Relaxed structures from a DFT study of cyclo[C(CH2CH3)CH2CH2CHCH] adsorbed on Mo(110)

They can include metastable forms and reference structures, such as a clean host or a free molecule. Learned potentials proposed many of the starting structures, and made any amorphous part.

A slab (C7H11Mo64), relaxed in rev-vdW-DF2 with the first 32 atoms held:
82
Lattice="10.9074 0 0 -3.6358 10.2836 0 0 0 25" pbc="T T F"
Mo 0 0 6
Mo 2.727 0 6
Mo 5.454 0 6
Mo 8.181 0 6
Mo -0.909 2.571 6
Mo 1.818 2.571 6
Mo 4.545 2.571 6
Mo 7.272 2.571 6
Mo -1.818 5.142 6
Mo 0.909 5.142 6
Mo 3.636 5.142 6
Mo 6.363 5.142 6
Mo -2.727 7.713 6
Mo 0 7.713 6
Mo 2.727 7.713 6
Mo 5.454 7.713 6
Mo 0.909 1.285 8.226
Mo 3.636 1.285 8.226
Mo 6.363 1.285 8.226
Mo 9.089 1.285 8.226
Mo 0 3.856 8.226
Mo 2.727 3.856 8.226
Mo 5.454 3.856 8.226
Mo 8.181 3.856 8.226
Mo -0.909 6.427 8.226
Mo 1.818 6.427 8.226
Mo 4.545 6.427 8.226
Mo 7.272 6.427 8.226
Mo -1.818 8.998 8.226
Mo 0.909 8.998 8.226
Mo 3.636 8.998 8.226
Mo 6.363 8.998 8.226
Mo 1.807 2.548 10.445
Mo 3.656 5.167 10.443
Mo 2.718 0.004 10.453
Mo 5.436 0.014 10.467
Mo 8.174 0.004 10.463
Mo 4.529 2.581 10.486
Mo 7.269 2.572 10.461
Mo 9.997 2.57 10.471
Mo -1.809 5.13 10.465
Mo 0.923 5.124 10.481
Mo 6.369 5.132 10.466
Mo -2.722 7.706 10.466
Mo 0.006 7.709 10.451
Mo 2.724 7.72 10.46
Mo 5.457 7.716 10.47
Mo 7.246 10.262 10.451
Mo 0.88 1.232 12.584
Mo 6.373 1.291 12.589
Mo 9.085 1.297 12.604
Mo 5.498 3.857 12.607
Mo 8.193 3.855 12.614
Mo -0.899 6.413 12.616
Mo 4.568 6.43 12.583
Mo 7.289 6.435 12.602
Mo 1.794 6.476 12.602
Mo -1.801 8.943 12.579
Mo 0.888 9.007 12.594
Mo 3.636 9.014 12.593
Mo 6.346 9.007 12.597
Mo 3.597 1.294 12.718
Mo 0.013 3.901 12.663
Mo 2.758 3.919 12.672
C 2.042 1.85 14.457
C 1.604 3.294 14.475
H 4.276 1.334 14.607
H 1.264 1.118 14.8
H 0.583 3.539 14.872
C 2.767 4.083 14.924
H 1.875 6.072 14.91
H 4.497 6.296 14.95
C 3.355 1.722 15.214
C 2.559 5.448 15.542
H 4.758 3.375 15.605
C 3.685 3.14 15.709
C 3.837 6.217 15.845
H 3.31 0.963 16.009
H 3.625 7.242 16.181
H 1.988 5.327 16.49
H 4.442 5.712 16.613
H 3.441 3.217 16.79

A slab (C7H11Mo64), relaxed in rev-vdW-DF2 with the first 32 atoms held:
82
Lattice="10.9074 0 0 -3.6358 10.2836 0 0 0 25" pbc="T T F"
Mo 0 0 6
Mo 2.727 0 6
Mo 5.454 0 6
Mo 8.181 0 6
Mo -0.909 2.571 6
Mo 1.818 2.571 6
Mo 4.545 2.571 6
Mo 7.272 2.571 6
Mo -1.818 5.142 6
Mo 0.909 5.142 6
Mo 3.636 5.142 6
Mo 6.363 5.142 6
Mo -2.727 7.713 6
Mo 0 7.713 6
Mo 2.727 7.713 6
Mo 5.454 7.713 6
Mo 0.909 1.285 8.226
Mo 3.636 1.285 8.226
Mo 6.363 1.285 8.226
Mo 9.089 1.285 8.226
Mo 0 3.856 8.226
Mo 2.727 3.856 8.226
Mo 5.454 3.856 8.226
Mo 8.181 3.856 8.226
Mo -0.909 6.427 8.226
Mo 1.818 6.427 8.226
Mo 4.545 6.427 8.226
Mo 7.272 6.427 8.226
Mo -1.818 8.998 8.226
Mo 0.909 8.998 8.226
Mo 3.636 8.998 8.226
Mo 6.363 8.998 8.226
Mo 7.252 2.546 10.443
Mo -1.807 5.165 10.445
Mo 2.722 0.007 10.466
Mo 10.902 0.004 10.451
Mo 1.809 2.583 10.465
Mo 4.538 2.581 10.466
Mo 9.984 2.589 10.481
Mo 0.911 5.144 10.471
Mo 3.639 5.141 10.461
Mo 6.378 5.132 10.486
Mo -2.718 7.709 10.453
Mo 0.026 7.735 10.451
Mo 2.734 7.709 10.463
Mo 5.471 7.699 10.467
Mo 1.815 10.281 10.47
Mo 4.548 10.277 10.46
Mo 9.113 1.238 12.602
Mo 0.9 1.3 12.616
Mo 3.619 1.278 12.602
Mo 6.34 1.284 12.583
Mo 2.715 3.857 12.614
Mo 5.41 3.856 12.607
Mo 1.823 6.416 12.604
Mo 4.534 6.422 12.589
Mo -0.879 6.482 12.583
Mo 0.926 8.99 12.597
Mo 3.636 8.982 12.593
Mo 6.384 8.989 12.594
Mo -1.835 9.054 12.58
Mo -0.012 3.812 12.663
Mo 8.15 3.795 12.672
Mo 7.31 6.419 12.717
C 9.304 4.417 14.476
C -2.043 5.861 14.455
H 6.632 6.381 14.61
H -1.264 6.593 14.796
H 9.034 1.64 14.914
C 8.142 3.628 14.926
H -0.581 4.174 14.872
H 6.411 1.419 14.955
C 7.553 5.989 15.215
C 8.351 2.265 15.545
H 6.149 4.336 15.602
C 7.222 4.571 15.709
C 7.073 1.496 15.849
H 7.602 6.748 16.011
H 7.284 0.471 16.185
H 8.922 2.388 16.492
H 6.469 2.002 16.618
H 7.463 4.494 16.79

A slab (C7H11Mo64), relaxed in rev-vdW-DF2 with the first 32 atoms held:
82
Lattice="10.9074 0 0 -3.6358 10.2836 0 0 0 25" pbc="T T F"
Mo 0 0 6
Mo 2.727 0 6
Mo 5.454 0 6
Mo 8.181 0 6
Mo -0.909 2.571 6
Mo 1.818 2.571 6
Mo 4.545 2.571 6
Mo 7.272 2.571 6
Mo -1.818 5.142 6
Mo 0.909 5.142 6
Mo 3.636 5.142 6
Mo 6.363 5.142 6
Mo -2.727 7.713 6
Mo 0 7.713 6
Mo 2.727 7.713 6
Mo 5.454 7.713 6
Mo 0.909 1.285 8.226
Mo 3.636 1.285 8.226
Mo 6.363 1.285 8.226
Mo 9.089 1.285 8.226
Mo 0 3.856 8.226
Mo 2.727 3.856 8.226
Mo 5.454 3.856 8.226
Mo 8.181 3.856 8.226
Mo -0.909 6.427 8.226
Mo 1.818 6.427 8.226
Mo 4.545 6.427 8.226
Mo 7.272 6.427 8.226
Mo -1.818 8.998 8.226
Mo 0.909 8.998 8.226
Mo 3.636 8.998 8.226
Mo 6.363 8.998 8.226
Mo 4.549 2.571 10.448
Mo 0.922 5.16 10.434
Mo -2.727 7.712 10.446
Mo 2.705 0.015 10.478
Mo 5.446 0 10.464
Mo 10.895 0.003 10.47
Mo -0.903 2.557 10.478
Mo 1.824 2.578 10.457
Mo 7.289 2.563 10.478
Mo -1.807 5.137 10.462
Mo 3.642 5.14 10.469
Mo 6.371 5.132 10.459
Mo -0.005 7.716 10.462
Mo 2.728 7.715 10.467
Mo 5.455 7.706 10.464
Mo 4.538 10.272 10.455
Mo 3.614 1.292 12.596
Mo 6.32 1.273 12.572
Mo 2.76 3.847 12.582
Mo 5.46 3.846 12.604
Mo -0.007 3.858 12.624
Mo 8.157 3.902 12.63
Mo 1.816 6.435 12.583
Mo 4.542 6.419 12.603
Mo 7.279 6.423 12.592
Mo -0.915 6.461 12.595
Mo -1.81 8.991 12.579
Mo 0.923 8.997 12.616
Mo 3.606 8.98 12.594
Mo 6.379 8.952 12.602
Mo 9.101 1.222 12.691
Mo 0.86 1.323 12.754
H 8.138 1.453 14.364
C 0.312 2.704 14.664
C -0.642 3.848 14.739
C -0.449 1.418 14.758
H 8.001 3.756 14.835
H 6.847 8.709 14.837
C 9.012 1.796 15.086
H 1.265 2.778 15.202
H -0.263 4.743 15.244
C 8.943 3.314 15.28
H 1.202 0.183 15.429
C 0.145 0.362 15.696
C 6.678 9.319 15.759
H 5.592 9.43 15.894
H 8.664 1.231 15.965
H 8.825 3.571 16.351
H 7.064 8.688 16.574
H 0.167 0.81 16.712

A slab (C7H11Mo64), relaxed in rev-vdW-DF2 with the first 32 atoms held:
82
Lattice="10.9074 0 0 -3.6358 10.2836 0 0 0 25" pbc="T T F"
Mo 0 0 6
Mo 2.727 0 6
Mo 5.454 0 6
Mo 8.181 0 6
Mo -0.909 2.571 6
Mo 1.818 2.571 6
Mo 4.545 2.571 6
Mo 7.272 2.571 6
Mo -1.818 5.142 6
Mo 0.909 5.142 6
Mo 3.636 5.142 6
Mo 6.363 5.142 6
Mo -2.727 7.713 6
Mo 0 7.713 6
Mo 2.727 7.713 6
Mo 5.454 7.713 6
Mo 0.909 1.285 8.226
Mo 3.636 1.285 8.226
Mo 6.363 1.285 8.226
Mo 9.089 1.285 8.226
Mo 0 3.856 8.226
Mo 2.727 3.856 8.226
Mo 5.454 3.856 8.226
Mo 8.181 3.856 8.226
Mo -0.909 6.427 8.226
Mo 1.818 6.427 8.226
Mo 4.545 6.427 8.226
Mo 7.272 6.427 8.226
Mo -1.818 8.998 8.226
Mo 0.909 8.998 8.226
Mo 3.636 8.998 8.226
Mo 6.363 8.998 8.226
Mo 8.197 0.025 10.443
Mo 0.898 5.113 10.45
Mo 2.708 7.694 10.444
Mo 0.01 0 10.46
Mo -0.909 2.574 10.472
Mo 1.822 2.567 10.464
Mo 4.545 2.569 10.461
Mo 7.261 2.574 10.464
Mo 3.634 5.139 10.47
Mo 6.35 5.145 10.464
Mo 9.082 5.145 10.466
Mo 0.006 7.707 10.453
Mo 5.432 7.721 10.479
Mo 8.175 7.718 10.454
Mo -0.889 10.272 10.469
Mo 1.832 10.271 10.483
Mo 0.917 1.293 12.599
Mo 3.638 1.297 12.587
Mo 6.36 1.33 12.604
Mo 9.085 1.321 12.57
Mo 0.014 3.844 12.601
Mo 2.736 3.855 12.604
Mo 5.45 3.864 12.613
Mo 8.184 3.87 12.608
Mo -0.964 6.425 12.582
Mo 1.773 6.389 12.582
Mo 7.253 6.43 12.613
Mo -1.801 8.982 12.595
Mo 6.412 8.997 12.614
Mo 4.583 6.44 12.656
Mo 0.933 8.971 12.723
Mo 3.683 9.035 12.665
C 1.978 7.687 14.466
C 3.485 7.716 14.463
H 0.796 9.652 14.613
H 1.524 6.729 14.824
H 4.04 6.806 14.823
H 6.07 8.878 14.79
C 3.896 9.054 14.911
C 1.467 8.909 15.217
H 6.264 0.479 15.524
C 5.278 9.283 15.481
H 9.112 0.081 15.565
C 2.722 9.673 15.678
H 0.777 8.64 16.031
H 5.421 7.498 16.734
C 5.542 8.588 16.825
H 2.86 9.517 16.766
H 6.568 8.788 17.165
H 4.853 8.947 17.603

A slab (C7H11Mo64), relaxed in rev-vdW-DF2 with the first 32 atoms held:
82
Lattice="10.9074 0 0 -3.6358 10.2836 0 0 0 25" pbc="T T F"
Mo 0 0 6
Mo 2.727 0 6
Mo 5.454 0 6
Mo 8.181 0 6
Mo -0.909 2.571 6
Mo 1.818 2.571 6
Mo 4.545 2.571 6
Mo 7.272 2.571 6
Mo -1.818 5.142 6
Mo 0.909 5.142 6
Mo 3.636 5.142 6
Mo 6.363 5.142 6
Mo -2.727 7.713 6
Mo 0 7.713 6
Mo 2.727 7.713 6
Mo 5.454 7.713 6
Mo 0.909 1.285 8.226
Mo 3.636 1.285 8.226
Mo 6.363 1.285 8.226
Mo 9.089 1.285 8.226
Mo 0 3.856 8.226
Mo 2.727 3.856 8.226
Mo 5.454 3.856 8.226
Mo 8.181 3.856 8.226
Mo -0.909 6.427 8.226
Mo 1.818 6.427 8.226
Mo 4.545 6.427 8.226
Mo 7.272 6.427 8.226
Mo -1.818 8.998 8.226
Mo 0.909 8.998 8.226
Mo 3.636 8.998 8.226
Mo 6.363 8.998 8.226
Mo -0.002 0.004 10.447
Mo 3.631 5.144 10.446
Mo 0.012 7.725 10.441
Mo 2.721 0.003 10.467
Mo 5.454 0.005 10.468
Mo 1.808 2.575 10.459
Mo 4.539 2.574 10.466
Mo 7.265 2.558 10.452
Mo 9.988 2.584 10.476
Mo 6.368 5.133 10.46
Mo 9.075 5.144 10.472
Mo 0.898 5.154 10.476
Mo -2.719 7.717 10.46
Mo 2.732 7.711 10.463
Mo 5.471 7.7 10.47
Mo 4.546 10.273 10.466
Mo 9.097 1.24 12.573
Mo 0.899 1.288 12.607
Mo 3.63 1.286 12.611
Mo 6.35 1.266 12.595
Mo 0.047 3.844 12.619
Mo 2.734 3.852 12.6
Mo 5.402 3.856 12.582
Mo 1.852 6.429 12.616
Mo 4.545 6.423 12.582
Mo -1.833 9.03 12.579
Mo 0.911 9.012 12.579
Mo 3.633 9.014 12.606
Mo 6.369 8.99 12.597
Mo 8.126 3.846 12.678
Mo -0.903 6.422 12.673
Mo 7.298 6.414 12.71
H 8.658 3.035 14.351
C 7.782 5.186 14.662
C -2.225 6.373 14.655
H 2.031 6.782 14.839
H -0.097 3.78 14.902
C -0.812 5.929 14.851
C 8.61 3.981 15.073
H 6.817 5.28 15.172
H -2.546 7.288 15.167
C -0.87 4.474 15.338
H -0.097 7.884 15.439
C 0.03 6.831 15.745
C 1.51 6.484 15.785
H 8.146 3.46 15.925
H 1.696 5.412 15.945
H -0.642 4.431 16.423
H 2.039 7.052 16.567
H -0.374 6.752 16.778
